Relaxed structures from a DFT study of a Si dangling bond (backed by three Si, a model of the Pb1 centre) near the interface of Si4O5N2 on Si(001)

They can include metastable forms and reference structures, such as a clean host or a free molecule. Learned potentials proposed many of the starting structures, and made any amorphous part.

A reaction's end (H8N23O54Si154, net moment 1 μB), relaxed in r2SCAN:
239
Lattice="11.5491 0 0 0 11.5491 0 -0.5436 -0.5228 28.8671" pbc="T T T"
O 10.908 7.301 0.184
O 3.515 11.231 0.509
Si 9.278 3.811 0.588
O 5.11 5.96 0.57
Si 4.546 7.478 0.645
Si 10.045 11.377 0.61
Si 2.203 3.534 0.675
Si 5.123 11.183 0.706
O 0.097 11.269 0.662
Si 5.216 3.225 0.835
Si 1.82 11.384 0.821
Si 9.449 7.413 1.026
Si 2.258 7.51 1.027
O 5.57 7.984 1.817
Si 9.454 1.781 1.865
Si 5.456 5.193 2.027
Si 1.78 5.478 2.033
Si 9.435 9.511 2.025
Si 5.53 1.426 2.177
Si 1.827 1.746 2.153
Si 9.368 5.479 2.239
Si 1.782 9.456 2.18
Si 5.585 9.556 2.327
Si 7.56 1.713 3.348
Si 11.346 1.801 3.364
Si 11.394 5.511 3.434
Si 7.373 5.557 3.425
Si 11.347 9.421 3.432
Si 3.638 5.508 3.503
Si 7.588 9.552 3.498
Si 3.668 1.658 3.589
Si 3.629 9.512 3.633
Si 11.352 11.392 4.744
Si 7.479 3.627 4.781
Si 11.372 3.635 4.838
Si 3.664 7.484 4.834
Si 7.481 7.526 4.765
Si 11.355 7.479 4.778
Si 3.681 3.615 4.896
Si 7.565 11.435 4.855
Si 3.621 11.372 4.999
Si 9.421 7.481 6.141
Si 1.734 3.629 6.224
Si 5.61 3.625 6.227
Si 9.42 3.654 6.17
Si 1.72 7.489 6.172
Si 5.592 7.507 6.187
Si 1.656 11.381 6.222
Si 5.62 11.372 6.216
Si 9.482 11.391 6.189
Si 9.429 5.581 7.546
Si 1.697 9.43 7.523
Si 9.44 9.43 7.511
Si 1.715 1.723 7.596
Si 5.603 1.712 7.594
Si 9.452 1.74 7.57
Si 1.731 5.58 7.565
Si 5.61 5.58 7.558
Si 5.596 9.433 7.554
Si 3.661 1.705 8.923
Si 7.525 1.707 8.935
Si 3.672 5.586 8.924
Si 7.52 5.586 8.934
Si 11.355 5.583 8.934
Si 7.526 9.443 8.904
Si 11.353 9.438 8.904
Si 3.63 9.45 8.873
Si 11.362 1.73 8.956
Si -0.177 3.645 10.297
Si 3.669 3.629 10.265
Si 7.512 3.636 10.266
Si -0.177 7.541 10.277
Si 7.522 7.535 10.275
Si 3.645 7.552 10.259
Si -0.18 11.34 10.314
Si 3.648 11.335 10.288
Si 7.516 11.341 10.319
Si 1.763 3.612 11.647
Si 5.59 3.641 11.627
Si 9.428 3.599 11.614
Si 5.574 7.615 11.609
Si 9.454 7.56 11.628
Si 5.557 -0.205 11.664
Si 9.449 -0.201 11.683
Si 1.739 7.517 11.666
Si 1.756 11.333 11.695
Si 9.474 5.568 12.844
Si 5.531 5.651 12.851
Si 5.558 1.715 13.02
Si 1.75 5.543 12.972
Si 1.74 1.71 13.069
Si 9.437 1.716 13.057
Si 1.798 9.419 13.09
Si 9.443 9.449 13.078
Si 5.61 9.478 13.114
Si 7.511 5.73 14.048
Si -0.221 5.395 14.256
Si 3.691 5.63 14.318
Si -0.191 1.666 14.448
Si 7.476 1.683 14.388
Si 3.67 1.769 14.445
Si -0.159 9.376 14.407
Si 3.71 9.416 14.537
Si 7.551 9.579 14.521
Si 7.327 3.816 15.297
Si -0.129 7.32 15.538
Si 7.527 7.504 15.6
Si -0.187 -0.28 15.82
Si 3.735 -0.143 15.829
Si -0.267 3.57 15.844
Si 3.61 3.765 15.758
Si 3.732 7.431 15.885
Si 7.62 -0.058 16.065
Si 9.066 3.816 16.76
Si 5.622 4.401 16.812
Si 9.485 7.04 16.787
Si 1.681 6.84 16.941
Si 1.746 0.129 17.038
Si 5.78 6.754 16.962
H 1.727 1.627 17.058
Si 1.7 4.33 17.076
Si 5.581 -0.085 17.324
N 9.286 5.384 17.429
Si 9.68 -0.083 17.488
O 8.305 2.716 17.795
O 1.367 7.804 18.246
O 5.364 10.068 18.228
N 5.654 1.299 18.45
O 6.041 3.91 18.362
N 9.773 7.59 18.43
O 10.244 1.073 18.547
O 6.287 6.927 18.522
O 9.474 10.194 18.48
Si 6.903 2.557 18.622
O 1.98 3.67 18.566
Si 9.702 5.963 18.962
Si 1.846 -0.097 19.376
Si 9.386 8.893 19.435
O 11.133 5.399 19.479
N 3.561 -0.146 19.638
O 3.415 8.625 19.58
Si 4.429 9.896 19.569
Si 1.807 8.332 19.703
Si 4.543 1.276 19.81
Si 7.139 7.015 19.901
Si 10.87 1.281 20.047
N 1.048 1.445 19.969
Si 1.925 2.998 20.044
N 7.799 8.62 20.029
O 7.406 2.28 20.128
N 8.491 5.88 20.145
N 1.187 9.948 20.08
N 3.487 2.484 20.588
O 1.361 7.06 20.698
O 7.561 -0.344 20.823
Si 0.449 5.66 20.833
O 10.369 8.985 20.782
O 5.413 9.662 20.832
O 10.606 -0.044 20.931
O 10.15 2.463 20.903
O 1.331 4.255 20.992
H 6.147 6.788 20.953
Si 7.018 9.701 21.084
Si -0.106 10.153 21.198
Si 7.052 1.143 21.252
N 5.371 1.118 21.367
Si 9.024 5.606 21.75
H 2.902 0.49 22.116
Si 3.884 1.578 22.09
N 10.761 5.837 22.053
Si 9.263 2.63 22.274
O 8.642 4.117 22.252
O 8.005 1.611 22.473
O 8.104 6.65 22.581
O 7.324 9.231 22.618
O 0.528 10.337 22.699
Si 7.236 7.778 23.333
O 5.645 7.394 23.384
O 10.195 2.392 23.567
O 3.953 2.02 23.664
H 1.385 4.858 23.742
Si 10.97 6.146 23.74
O 10.79 7.738 24.076
Si 1.01 10.856 24.179
H 7.091 4.349 24.346
O 2.516 -0.097 24.399
N 0.874 5.476 24.359
O 3.226 8.04 24.366
O 9.667 5.511 24.488
O 0.067 0.516 24.691
Si 4.716 7.47 24.707
Si 3.591 1.015 24.928
N 7.843 7.716 24.935
Si 10.486 1.641 24.96
N 7.122 4.918 25.181
N 0.892 9.453 25.164
Si 8.394 6.054 25.338
O 4.91 0.237 25.447
O 4.606 5.981 25.377
Si 10.906 8.725 25.362
O 9.813 9.902 25.486
O 9.211 0.895 25.622
Si 2.211 8.458 25.575
N 5.378 8.581 25.838
O 10.992 2.76 26
Si 1.359 5.537 26.019
Si 7.062 8.797 26.044
N 7.274 10.518 26
O 3.02 1.915 26.156
Si 5.742 5.106 26.176
O 1.843 7.059 26.31
Si 8.884 10.993 26.271
O 2.485 4.444 26.417
Si 5.953 -0.114 26.663
O 10.901 7.879 26.732
O 2.981 9.381 26.665
N 5.103 3.632 26.794
Si 3.413 3.262 27.037
N 0.005 5.232 27.043
N 8.874 6.126 26.964
Si 4.483 9.078 27.205
O 6.517 1.271 27.289
H 1.752 10.651 27.281
Si -0.394 3.589 27.375
O 6.292 6.006 27.42
H 0.292 -0.112 27.461
Si 10.457 6.49 27.456
O 7.46 8.351 27.56
H 1.713 0.691 27.66
N 1.236 -0.196 27.821
Si 6.093 2.718 27.93
N 5.17 10.495 27.901
O 9.172 11.008 27.869
Si 7.623 6.763 27.966
O 0.757 2.8 28.182
O 4.364 7.858 28.231
O 7.446 3.437 28.447
O 9.916 3.536 28.376
N 3.2 2.921 28.739

A reaction's end (H8N23O54Si154, net moment 1 μB), relaxed in r2SCAN:
239
Lattice="11.5491 0 0 0 11.5491 0 -0.5436 -0.5228 28.8671" pbc="T T T"
O 0.606 11.376 0.076
Si 10.514 11.536 0.082
O 10.811 7.328 0.315
H 9.966 10.177 0.352
O 3.374 11.205 0.35
Si 2.182 3.51 0.597
Si 9.321 3.749 0.596
O 5.092 5.976 0.597
Si 5.015 11.181 0.649
Si 4.513 7.485 0.658
Si 5.198 3.245 0.823
Si 9.351 7.328 1.108
Si 2.19 7.558 1.088
Si 1.909 11.318 1.099
Si 9.616 1.632 1.734
O 5.491 8.008 1.849
Si 5.427 5.19 2.046
Si 1.731 5.455 2.015
Si 5.502 1.411 2.128
Si 1.852 1.784 2.212
Si 9.319 5.376 2.288
Si 9.334 9.279 2.349
Si 5.491 9.583 2.345
Si 1.75 9.407 2.434
Si 7.609 1.603 3.239
Si 11.356 1.764 3.388
Si 3.598 5.503 3.506
Si 7.331 5.507 3.463
Si 11.36 5.481 3.45
Si 3.703 1.666 3.625
Si 11.291 9.386 3.606
Si 7.443 9.494 3.635
Si 3.633 9.511 3.779
Si 7.476 3.535 4.743
Si 7.409 7.452 4.845
Si 11.335 11.396 4.823
Si 3.675 3.623 4.92
Si 11.353 3.609 4.858
Si 3.649 7.441 4.901
Si 11.332 7.406 4.863
Si 7.536 11.43 4.884
Si 3.619 11.404 5.074
Si 1.72 3.602 6.245
Si 5.617 3.585 6.232
Si 9.394 3.62 6.175
Si 1.706 7.448 6.233
Si 9.378 7.448 6.186
Si 9.449 11.384 6.232
Si 5.554 7.444 6.274
Si 1.647 11.374 6.282
Si 5.616 11.376 6.275
Si 9.423 9.411 7.539
Si 1.702 1.717 7.642
Si 5.587 1.708 7.642
Si 9.43 1.731 7.606
Si 1.724 5.538 7.609
Si 5.603 5.517 7.61
Si 9.403 5.542 7.573
Si 1.689 9.408 7.559
Si 5.585 9.412 7.585
Si 3.623 9.433 8.904
Si 7.516 9.427 8.934
Si 11.34 9.424 8.929
Si 3.647 1.694 8.964
Si 7.512 1.703 8.975
Si 11.344 1.72 8.988
Si 3.663 5.539 8.965
Si 7.512 5.557 8.976
Si 11.337 5.556 8.957
Si -0.188 3.63 10.332
Si 3.658 3.604 10.316
Si 7.507 3.62 10.313
Si -0.184 7.522 10.292
Si 3.645 7.526 10.274
Si 7.519 7.518 10.299
Si -0.187 11.328 10.337
Si 3.64 11.319 10.315
Si 7.508 11.329 10.344
Si 9.453 7.548 11.647
Si 5.571 7.603 11.626
Si 9.443 -0.209 11.705
Si 1.751 3.596 11.683
Si 5.585 3.629 11.663
Si 9.425 3.588 11.651
Si 1.738 7.5 11.676
Si 1.75 11.323 11.716
Si 5.552 11.335 11.687
Si 5.531 5.645 12.87
Si 9.476 5.562 12.869
Si 5.558 1.704 13.045
Si 1.749 5.535 12.992
Si 1.739 1.695 13.098
Si 9.439 1.704 13.085
Si 1.804 9.405 13.097
Si 9.444 9.438 13.091
Si 5.61 9.469 13.128
Si 7.51 5.733 14.063
Si -0.217 5.391 14.277
Si 3.692 5.628 14.332
Si 7.476 1.681 14.406
Si -0.151 9.365 14.408
Si -0.188 1.656 14.474
Si 3.675 1.76 14.467
Si 3.714 9.41 14.548
Si 7.553 9.579 14.529
Si 7.333 3.819 15.308
Si -0.12 7.321 15.548
Si 7.527 7.509 15.61
Si 3.751 -0.153 15.844
Si 3.62 3.764 15.768
Si -0.167 11.248 15.823
Si -0.256 3.569 15.862
Si 3.737 7.429 15.895
Si 7.63 -0.06 16.071
Si 9.08 3.831 16.763
Si 5.63 4.407 16.823
Si 9.491 7.06 16.79
Si 1.762 0.124 17.045
H 1.736 1.623 17.042
Si 1.69 6.848 16.954
Si 5.784 6.76 16.975
Si 1.715 4.337 17.083
Si 5.6 -0.09 17.34
N 9.297 5.403 17.423
Si 9.697 -0.085 17.471
O 8.32 2.726 17.788
O 1.389 7.827 18.249
O 5.388 10.068 18.25
N 5.676 1.303 18.447
O 6.054 3.915 18.368
N 9.786 7.614 18.428
O 10.29 1.095 18.483
O 6.287 6.944 18.532
O 9.467 10.215 18.483
Si 6.922 2.563 18.619
O 2.02 3.673 18.561
Si 9.722 5.982 18.955
Si 1.876 -0.087 19.382
Si 9.394 8.913 19.441
O 11.162 5.42 19.45
N 3.591 -0.137 19.649
O 3.431 8.637 19.601
Si 4.454 9.902 19.595
Si 1.82 8.348 19.714
Si 4.577 1.285 19.818
Si 7.15 7.027 19.907
Si 10.897 1.317 19.991
N 1.079 1.458 19.952
Si 1.961 3.004 20.041
N 7.811 8.629 20.041
O 7.438 2.284 20.116
N 8.503 5.895 20.126
N 1.202 9.967 20.081
N 3.523 2.496 20.589
O 1.373 7.068 20.695
O 7.586 -0.34 20.827
O 10.173 2.525 20.803
Si 0.47 5.661 20.817
O 10.378 9.025 20.782
O 10.599 -0.002 20.867
O 5.436 9.669 20.86
O 1.354 4.259 20.974
H 6.168 6.784 20.964
Si 7.044 9.709 21.109
Si -0.104 10.209 21.182
Si 7.103 1.155 21.252
N 5.418 1.137 21.368
Si 9.039 5.626 21.728
N 10.77 5.811 22.018
H 2.948 0.512 22.116
Si 3.932 1.596 22.096
Si 9.32 2.684 22.198
O 8.628 4.139 22.212
O 8.102 1.626 22.436
O 8.178 6.702 22.568
O 7.376 9.259 22.645
O 0.522 10.464 22.669
O 10.349 2.527 23.434
O 5.742 7.391 23.391
Si 7.323 7.802 23.365
O 4.019 2.03 23.667
Si 10.993 6.105 23.702
H 1.122 4.498 23.756
O 10.909 7.704 24.002
Si 1.02 10.947 24.163
N 0.871 5.335 24.266
O 3.332 8.1 24.262
O 2.548 -0.062 24.369
H 7.207 4.38 24.409
O 9.69 5.526 24.485
O 0.114 0.634 24.682
Si 4.787 7.489 24.687
Si 10.489 1.737 24.837
Si 3.633 1.02 24.924
N 7.924 7.739 24.971
N 0.908 9.496 25.062
O 9.106 0.956 25.165
N 7.202 4.951 25.242
Si 10.914 8.768 25.234
O 9.822 9.966 25.185
O 4.947 0.22 25.439
O 4.662 6.011 25.383
Si 8.491 6.08 25.425
Si 2.242 8.507 25.407
N 5.441 8.583 25.848
Si 1.356 5.488 25.908
Si 8.948 -0.443 25.964
O 10.826 2.81 25.993
O 1.805 7.051 26
N 7.339 10.535 26.049
O 3.079 1.936 26.135
Si 7.128 8.807 26.085
Si 5.795 5.134 26.191
O 2.523 4.464 26.375
O 10.757 8.006 26.634
O 2.983 9.313 26.593
Si 5.968 -0.127 26.672
N 5.138 3.66 26.805
Si 3.439 3.277 27.006
N 0.045 5.269 27.015
N 8.997 6.173 27.042
Si 4.468 9.05 27.166
O 6.494 1.257 27.327
Si -0.423 3.644 27.348
O 9.56 -0.116 27.439
O 6.34 6.02 27.45
Si 10.645 6.644 27.579
O 7.494 8.364 27.608
H 1.569 7.552 27.679
Si 6.104 2.724 27.937
N 5.133 10.471 27.89
Si 7.687 6.766 27.98
O 0.74 2.809 28.113
O 4.294 7.842 28.22
O 9.961 3.634 28.446
N 0.88 7.513 28.42
O 7.486 3.373 28.464
H 0.53 8.462 28.511
N 3.198 2.952 28.716

A reaction's end (H8N23O54Si154, net moment 1 μB), relaxed in r2SCAN:
239
Lattice="11.5491 0 0 0 11.5491 0 -0.5436 -0.5228 28.8671" pbc="T T T"
O 10.908 7.302 0.183
O 3.514 11.232 0.508
Si 9.279 3.811 0.587
O 5.111 5.96 0.569
Si 4.546 7.478 0.645
Si 10.045 11.378 0.61
Si 2.203 3.534 0.675
Si 5.123 11.184 0.706
O 0.097 11.269 0.662
Si 5.216 3.225 0.835
Si 1.82 11.385 0.821
Si 9.449 7.413 1.025
Si 2.259 7.511 1.027
O 5.57 7.984 1.816
Si 9.454 1.781 1.865
Si 5.457 5.193 2.027
Si 1.78 5.479 2.033
Si 9.435 9.511 2.025
Si 5.53 1.426 2.177
Si 1.827 1.746 2.153
Si 9.368 5.479 2.238
Si 1.782 9.456 2.18
Si 5.585 9.556 2.327
Si 7.56 1.713 3.348
Si 11.346 1.801 3.364
Si 11.394 5.511 3.434
Si 7.373 5.558 3.424
Si 11.348 9.422 3.432
Si 3.639 5.508 3.503
Si 7.588 9.552 3.498
Si 3.668 1.659 3.589
Si 3.629 9.512 3.633
Si 11.352 11.392 4.744
Si 7.479 3.628 4.781
Si 11.371 3.635 4.838
Si 3.664 7.484 4.834
Si 7.481 7.527 4.765
Si 11.356 7.479 4.777
Si 3.682 3.615 4.896
Si 7.565 11.435 4.855
Si 3.621 11.372 4.999
Si 9.421 7.481 6.14
Si 1.734 3.629 6.224
Si 5.61 3.625 6.227
Si 9.419 3.654 6.17
Si 1.72 7.489 6.172
Si 5.592 7.507 6.187
Si 1.656 11.381 6.222
Si 5.62 11.372 6.216
Si 9.482 11.391 6.189
Si 9.429 5.582 7.546
Si 1.697 9.43 7.523
Si 9.441 9.43 7.511
Si 1.715 1.723 7.596
Si 5.603 1.712 7.593
Si 9.452 1.741 7.57
Si 1.732 5.58 7.565
Si 5.61 5.58 7.558
Si 5.596 9.433 7.553
Si 3.661 1.705 8.923
Si 7.525 1.707 8.935
Si 3.672 5.586 8.924
Si 7.52 5.586 8.934
Si 11.355 5.583 8.934
Si 7.526 9.443 8.904
Si 11.353 9.438 8.904
Si 3.63 9.45 8.873
Si 11.362 1.73 8.956
Si -0.177 3.646 10.297
Si 3.669 3.629 10.265
Si 7.512 3.636 10.266
Si -0.177 7.541 10.277
Si 7.522 7.535 10.275
Si 3.645 7.552 10.259
Si -0.18 11.34 10.314
Si 3.648 11.335 10.288
Si 7.516 11.341 10.319
Si 1.763 3.612 11.647
Si 5.59 3.641 11.627
Si 9.428 3.599 11.613
Si 5.574 7.615 11.609
Si 9.454 7.561 11.628
Si 5.557 -0.205 11.664
Si 9.449 -0.201 11.683
Si 1.739 7.517 11.666
Si 1.756 11.333 11.695
Si 9.474 5.568 12.843
Si 5.531 5.651 12.851
Si 5.558 1.715 13.02
Si 1.75 5.543 12.972
Si 1.74 1.71 13.069
Si 9.437 1.716 13.057
Si 1.798 9.419 13.09
Si 9.443 9.449 13.078
Si 5.61 9.478 13.114
Si 7.511 5.73 14.048
Si -0.221 5.396 14.256
Si 3.691 5.63 14.318
Si -0.191 1.666 14.448
Si 7.475 1.683 14.387
Si 3.67 1.769 14.445
Si -0.159 9.376 14.407
Si 3.71 9.416 14.537
Si 7.551 9.58 14.52
Si 7.327 3.816 15.297
Si -0.129 7.321 15.538
Si 7.527 7.504 15.6
Si -0.187 -0.28 15.82
Si 3.735 -0.143 15.829
Si -0.267 3.571 15.844
Si 3.61 3.765 15.758
Si 3.732 7.431 15.885
Si 7.62 -0.058 16.065
Si 9.066 3.817 16.76
Si 5.621 4.402 16.812
Si 9.485 7.041 16.787
Si 1.681 6.84 16.94
Si 1.746 0.129 17.038
Si 5.78 6.754 16.962
H 1.728 1.628 17.058
Si 1.7 4.33 17.076
Si 5.581 -0.084 17.324
N 9.286 5.385 17.429
Si 9.68 -0.083 17.488
O 8.305 2.716 17.794
O 1.367 7.804 18.246
O 5.364 10.069 18.228
N 5.654 1.299 18.449
O 6.041 3.91 18.361
N 9.773 7.591 18.43
O 10.244 1.074 18.547
O 6.287 6.928 18.522
O 9.474 10.194 18.48
Si 6.903 2.557 18.621
O 1.979 3.67 18.566
Si 9.702 5.963 18.962
Si 1.846 -0.096 19.376
Si 9.386 8.893 19.435
O 11.133 5.399 19.479
N 3.561 -0.146 19.637
O 3.415 8.625 19.58
Si 4.429 9.897 19.569
Si 1.807 8.332 19.702
Si 4.543 1.277 19.81
Si 7.139 7.016 19.901
Si 10.87 1.281 20.047
N 1.048 1.446 19.969
Si 1.924 2.998 20.044
N 7.799 8.62 20.029
O 7.406 2.28 20.128
N 8.49 5.88 20.145
N 1.187 9.948 20.08
N 3.487 2.484 20.588
O 1.361 7.06 20.698
O 7.561 -0.344 20.823
Si 0.449 5.661 20.833
O 10.369 8.985 20.782
O 5.412 9.662 20.832
O 10.606 -0.043 20.931
O 10.15 2.463 20.903
O 1.331 4.255 20.992
H 6.147 6.788 20.953
Si 7.018 9.701 21.084
Si -0.106 10.153 21.198
Si 7.052 1.144 21.252
N 5.371 1.118 21.367
Si 9.024 5.607 21.75
H 2.902 0.49 22.116
Si 3.884 1.578 22.09
N 10.761 5.838 22.053
Si 9.263 2.63 22.274
O 8.642 4.117 22.252
O 8.005 1.612 22.473
O 8.104 6.651 22.581
O 7.324 9.231 22.618
O 0.528 10.337 22.699
Si 7.235 7.778 23.333
O 5.645 7.395 23.384
O 10.195 2.393 23.567
O 3.953 2.02 23.664
H 1.389 4.867 23.741
Si 10.969 6.147 23.74
O 10.787 7.74 24.073
Si 1.011 10.856 24.179
H 7.091 4.348 24.346
O 2.516 -0.097 24.399
N 0.874 5.479 24.36
O 3.225 8.04 24.366
O 9.667 5.511 24.488
O 0.066 0.515 24.69
Si 4.716 7.471 24.707
Si 3.591 1.016 24.928
N 7.843 7.716 24.935
Si 10.487 1.641 24.96
N 7.122 4.918 25.18
N 0.891 9.452 25.163
Si 8.394 6.054 25.338
O 4.91 0.238 25.447
O 4.606 5.982 25.377
Si 10.905 8.725 25.36
O 9.812 9.902 25.486
O 9.211 0.895 25.623
Si 2.21 8.459 25.576
N 5.378 8.582 25.838
O 10.994 2.759 26
Si 1.359 5.538 26.02
Si 7.062 8.798 26.043
N 7.274 10.519 26
O 3.02 1.916 26.156
Si 5.742 5.106 26.175
O 1.845 7.06 26.312
Si 8.884 10.994 26.271
O 2.485 4.444 26.417
Si 5.953 -0.113 26.663
O 10.901 7.878 26.73
O 2.981 9.382 26.665
N 5.103 3.633 26.794
Si 3.413 3.263 27.037
N 0.005 5.232 27.043
N 8.874 6.126 26.964
Si 4.483 9.079 27.205
O 6.517 1.272 27.289
H 1.754 10.655 27.281
Si -0.393 3.589 27.375
O 6.292 6.007 27.42
H 0.291 -0.115 27.46
Si 10.457 6.489 27.455
O 7.46 8.351 27.56
H 1.707 0.695 27.662
N 1.235 -0.194 27.821
Si 6.093 2.719 27.93
N 5.17 10.495 27.901
O 9.172 11.008 27.869
Si 7.623 6.764 27.966
O 0.759 2.8 28.181
O 4.363 7.859 28.231
O 7.446 3.438 28.447
O 9.916 3.535 28.375
N 3.201 2.921 28.739

A reaction's end (H8N23O54Si154, net moment 1 μB), relaxed in r2SCAN:
239
Lattice="11.5491 0 0 0 11.5491 0 -0.5436 -0.5228 28.8671" pbc="T T T"
O 10.861 7.242 0.175
O 0.255 11.287 0.337
Si 4.556 11.405 0.307
Si 10.165 11.373 0.533
Si 9.273 3.796 0.582
Si 2.196 3.601 0.682
Si 4.725 7.643 0.715
O 5.317 6.133 0.756
Si 5.197 3.24 0.864
H 4.377 10.073 0.945
Si 9.421 7.401 1.01
Si 1.727 11.468 1.056
Si 2.41 7.692 1.18
O 5.834 8.417 1.627
Si 9.499 1.75 1.841
Si 1.819 5.569 2.044
Si 9.56 9.513 2.017
Si 5.411 1.259 2.058
Si 5.513 5.202 2.115
Si 9.369 5.472 2.244
Si 1.771 1.872 2.264
Si 1.923 9.562 2.444
Si 5.736 9.744 2.598
Si 7.521 1.626 3.263
Si 11.3 1.843 3.446
Si 11.412 5.542 3.432
Si 3.66 5.515 3.54
Si 7.424 5.53 3.496
Si 11.4 9.459 3.526
Si 3.672 1.647 3.605
Si 7.781 9.534 3.614
Si 3.76 9.532 3.837
Si 7.491 3.557 4.769
Si 7.559 7.497 4.833
Si 11.386 7.481 4.819
Si 11.361 11.432 4.818
Si 3.71 3.614 4.912
Si 11.365 3.69 4.88
Si 3.714 7.454 4.922
Si 7.619 11.452 4.9
Si 3.675 11.428 5.112
Si 1.751 3.631 6.239
Si 5.64 3.62 6.243
Si 9.416 3.655 6.199
Si 1.745 7.485 6.219
Si 5.654 7.507 6.24
Si 9.473 7.475 6.21
Si 1.677 11.397 6.279
Si 5.683 11.403 6.282
Si 9.506 11.431 6.264
Si 1.733 1.743 7.636
Si 5.643 1.738 7.646
Si 9.481 1.772 7.632
Si 1.756 5.571 7.598
Si 5.652 5.572 7.589
Si 9.448 5.571 7.594
Si 1.715 9.434 7.558
Si 5.625 9.444 7.59
Si 9.46 9.443 7.55
Si 3.701 5.585 8.945
Si 11.371 9.445 8.938
Si 3.652 9.456 8.897
Si 7.548 9.452 8.942
Si -0.159 1.745 9.005
Si 3.685 1.716 8.951
Si 7.553 1.732 8.988
Si 7.544 5.59 8.979
Si 11.379 5.57 8.968
Si 3.689 3.635 10.293
Si 7.533 3.65 10.315
Si -0.154 3.651 10.345
Si -0.164 7.54 10.296
Si 7.536 7.543 10.306
Si 3.662 7.554 10.276
Si -0.162 11.347 10.344
Si 3.662 11.342 10.308
Si 7.532 11.353 10.349
Si 5.585 7.622 11.63
Si 9.469 7.565 11.649
Si 1.772 -0.21 11.716
Si 5.568 -0.198 11.683
Si 9.463 -0.193 11.708
Si 1.786 3.616 11.678
Si 5.603 3.648 11.657
Si 9.447 3.605 11.651
Si 1.753 7.519 11.68
Si 9.483 5.577 12.866
Si 5.536 5.659 12.869
Si 5.564 1.718 13.038
Si 1.76 5.549 12.99
Si 1.752 1.712 13.091
Si 9.445 1.72 13.082
Si 1.808 9.422 13.101
Si 5.615 9.486 13.129
Si 9.451 9.454 13.094
Si 7.515 5.736 14.06
Si -0.213 5.399 14.269
Si 3.696 5.636 14.331
Si 7.478 1.683 14.401
Si -0.15 9.382 14.415
Si -0.183 1.667 14.463
Si 3.679 1.77 14.463
Si 3.714 9.42 14.547
Si 7.555 9.588 14.529
Si 7.317 3.818 15.301
Si -0.129 7.327 15.54
Si 7.519 7.513 15.602
Si -0.189 -0.279 15.829
Si 3.735 -0.143 15.839
Si 3.607 3.768 15.765
Si -0.271 3.573 15.851
Si 3.726 7.436 15.89
Si 7.614 -0.054 16.075
Si 9.057 3.819 16.759
Si 5.614 4.406 16.818
Si 9.478 7.051 16.777
Si 1.676 6.838 16.94
Si 1.743 0.136 17.039
Si 5.768 6.759 16.954
H 1.728 1.634 17.05
Si 1.693 4.332 17.073
Si 5.575 -0.086 17.335
N 9.278 5.394 17.405
Si 9.67 -0.078 17.488
O 8.293 2.729 17.8
O 1.356 7.801 18.239
O 5.354 10.067 18.235
O 6.029 3.915 18.367
N 9.76 7.596 18.419
O 10.227 1.091 18.534
N 5.643 1.302 18.451
O 6.259 6.941 18.513
O 9.457 10.198 18.475
Si 6.892 2.561 18.627
O 1.968 3.665 18.555
Si 9.689 5.965 18.941
Si 1.832 -0.097 19.371
O 11.122 5.396 19.445
Si 9.367 8.893 19.428
N 3.547 -0.149 19.634
O 3.396 8.622 19.581
Si 4.412 9.892 19.573
Si 1.787 8.329 19.698
Si 4.527 1.276 19.809
Si 7.119 7.013 19.887
Si 10.847 1.286 20.041
N 1.026 1.442 19.963
Si 1.904 2.992 20.033
N 7.78 8.617 20.02
O 7.395 2.276 20.131
N 8.461 5.866 20.105
N 1.163 9.947 20.053
N 3.466 2.485 20.572
O 1.332 7.055 20.687
O 7.531 -0.346 20.811
Si 0.425 5.649 20.812
O 10.351 8.98 20.771
O 5.393 9.653 20.836
O 10.562 -0.052 20.89
O 10.137 2.459 20.919
H 6.13 6.776 20.937
O 1.302 4.244 20.974
Si 6.999 9.697 21.079
Si -0.131 10.16 21.169
Si 7.029 1.139 21.253
N 5.349 1.128 21.369
Si 8.987 5.586 21.709
N 10.714 5.802 22.006
H 2.892 0.486 22.099
Si 3.853 1.592 22.081
O 8.581 4.106 22.218
Si 9.228 2.63 22.278
O 7.986 1.594 22.474
O 8.108 6.66 22.535
O 7.314 9.231 22.612
O 0.518 10.382 22.646
O 5.659 7.346 23.322
Si 7.238 7.766 23.306
O 3.872 2.068 23.642
O 10.136 2.434 23.595
H 1.022 4.458 23.733
Si 10.919 6.082 23.694
O 10.8 7.672 24.044
Si 0.967 10.883 24.144
N 0.797 5.303 24.244
O 3.241 8.049 24.198
H 7.062 4.348 24.326
O 2.469 -0.069 24.372
O 9.608 5.477 24.447
O 0.003 0.525 24.632
Si 4.701 7.447 24.618
Si 3.544 1.038 24.901
N 7.832 7.702 24.911
Si 10.441 1.639 24.967
N 0.841 9.444 25.052
N 7.092 4.907 25.168
O 4.908 0.268 25.315
O 4.579 5.978 25.336
Si 8.369 6.037 25.331
Si 10.868 8.712 25.299
Si 2.17 8.44 25.368
O 9.761 9.889 25.419
O 9.165 0.887 25.628
N 5.356 8.561 25.754
Si 1.299 5.446 25.884
O 10.975 2.731 26.019
O 1.75 6.994 25.966
Si 7.03 8.781 26.008
N 7.226 10.507 25.996
O 3.034 1.903 26.172
Si 5.71 5.107 26.154
Si 8.852 10.97 26.244
O 2.453 4.419 26.369
O 2.912 9.247 26.544
Si 5.871 -0.118 26.576
O 10.822 7.888 26.679
N 5.076 3.645 26.804
Si 3.386 3.262 27.031
N -0.017 5.216 26.98
N 8.863 6.121 26.952
Si 4.402 9.004 27.092
O 6.406 1.242 27.287
Si -0.409 3.589 27.373
O 6.278 5.993 27.399
Si 10.467 6.488 27.438
O 7.405 8.344 27.534
H 1.808 7.561 27.722
N 4.946 10.512 27.749
O 9.127 10.947 27.849
Si 6.053 2.708 27.929
Si 7.605 6.761 27.94
O 4.31 7.753 28.101
O 0.739 2.843 28.219
O 7.434 3.371 28.447
O 9.896 3.561 28.373
N 1.232 7.635 28.537
H 0.619 8.43 28.471
O 2.415 -0.376 28.833
N 3.197 3.019 28.763
